Relaxed structures: BaCuSn

One point defect at a time was put into BaCuSn: Cu-on-Sn antisite; Ba vacancy; Sn interstitial. The perfect cell has 24 atoms. Its lattice was held, and the atoms relaxed.

A neutral Cu-on-Sn antisite in BaCuSn (P-6m2), 24-atom cell, relaxed in r2SCAN:
{"group": "P-6m2", "cell": {"a": 8.993, "c": 10.329}, "sites": [["Ba", "2i", "2/3", "1/3", 0.2538], ["Ba", "6n", 0.1664, 0.3327, 0.2467], ["Cu", "1a", 0, 0, 0], ["Cu", "1c", "1/3", "2/3", 0], ["Cu", "1d", "1/3", "2/3", 0.5], ["Cu", "3j", 0.3243, 0.1622, 0], ["Cu", "3k", 0.3335, 0.1668, 0.5], ["Sn", "1b", 0, 0, 0.5], ["Sn", "3j", 0.5005, 0.001, 0], ["Sn", "3k", 0.0021, 0.5011, 0.5]]}

A neutral Cu-on-Sn antisite in BaCuSn (P-6m2), 24-atom cell, relaxed in PBEsol:
{"group": "P-6m2", "cell": {"a": 8.912, "c": 10.079}, "sites": [["Ba", "2i", "2/3", "1/3", 0.2527], ["Ba", "6n", 0.1656, 0.3312, 0.2449], ["Cu", "1a", 0, 0, 0], ["Cu", "1c", "1/3", "2/3", 0], ["Cu", "1d", "1/3", "2/3", 0.5], ["Cu", "3j", 0.3229, 0.1615, 0], ["Cu", "3k", 0.3337, 0.1668, 0.5], ["Sn", "1b", 0, 0, 0.5], ["Sn", "3j", 0.5005, 0.001, 0], ["Sn", "3k", 0.0023, 0.5012, 0.5]]}

A neutral Ba vacancy in BaCuSn (P-6m2), 24-atom cell, relaxed in r2SCAN:
{"group": "P-6m2", "cell": {"a": 8.993, "c": 10.329}, "sites": [["Ba", "1b", 0, 0, 0.5], ["Ba", "3j", 0.0032, 0.5016, 0], ["Ba", "3k", 0.0037, 0.5018, 0.5], ["Cu", "2i", "2/3", "1/3", 0.2386], ["Cu", "6n", 0.1664, 0.3328, 0.2589], ["Sn", "2h", "1/3", "2/3", 0.2483], ["Sn", "6n", 0.3319, 0.166, 0.2505]]}

A neutral Ba vacancy in BaCuSn (P-6m2), 24-atom cell, relaxed in PBEsol:
{"group": "P-6m2", "cell": {"a": 8.912, "c": 10.079}, "sites": [["Ba", "1b", 0, 0, 0.5], ["Ba", "3j", 0.0043, 0.5022, 0], ["Ba", "3k", 0.0023, 0.5012, 0.5], ["Cu", "2i", "2/3", "1/3", 0.2373], ["Cu", "6n", 0.1667, 0.3335, 0.2596], ["Sn", "2h", "1/3", "2/3", 0.2495], ["Sn", "6n", 0.3303, 0.1652, 0.2482]]}

A neutral Sn interstitial in BaCuSn (P-6m2), 24-atom cell, relaxed in r2SCAN:
{"group": "P3m1", "cell": {"a": 8.993, "c": 10.329}, "sites": [["Ba", "1b", "1/3", "2/3", 0.008], ["Ba", "1b", "1/3", "2/3", 0.5325], ["Ba", "3d", 0.3301, 0.165, 0.5102], ["Ba", "3d", 0.3667, 0.1833, 0.0198], ["Cu", "1a", 0, 0, 0.7156], ["Cu", "1a", 0, 0, 0.94], ["Cu", "3d", 0.0014, 0.5007, 0.767], ["Cu", "3d", 0.5023, 0.0046, 0.2623], ["Sn", "1a", 0, 0, 0.2067], ["Sn", "1c", "2/3", "1/3", 0.2808], ["Sn", "1c", "2/3", "1/3", 0.7521], ["Sn", "3d", 0.1607, 0.3215, 0.7739], ["Sn", "3d", 0.1776, 0.3552, 0.2717]]}

A neutral Sn interstitial in BaCuSn (P-6m2), 24-atom cell, relaxed in PBEsol:
{"group": "P3m1", "cell": {"a": 8.912, "c": 10.079}, "sites": [["Ba", "1b", "1/3", "2/3", 0.0068], ["Ba", "1b", "1/3", "2/3", 0.5347], ["Ba", "3d", 0.329, 0.1645, 0.5097], ["Ba", "3d", 0.3692, 0.1846, 0.0201], ["Cu", "1a", 0, 0, 0.7079], ["Cu", "1a", 0, 0, 0.9388], ["Cu", "3d", 0.0017, 0.5009, 0.7679], ["Cu", "3d", 0.5028, 0.0057, 0.2621], ["Sn", "1a", 0, 0, 0.2067], ["Sn", "1c", "2/3", "1/3", 0.285], ["Sn", "1c", "2/3", "1/3", 0.7485], ["Sn", "3d", 0.1597, 0.3194, 0.7759], ["Sn", "3d", 0.1783, 0.3566, 0.2715]]}
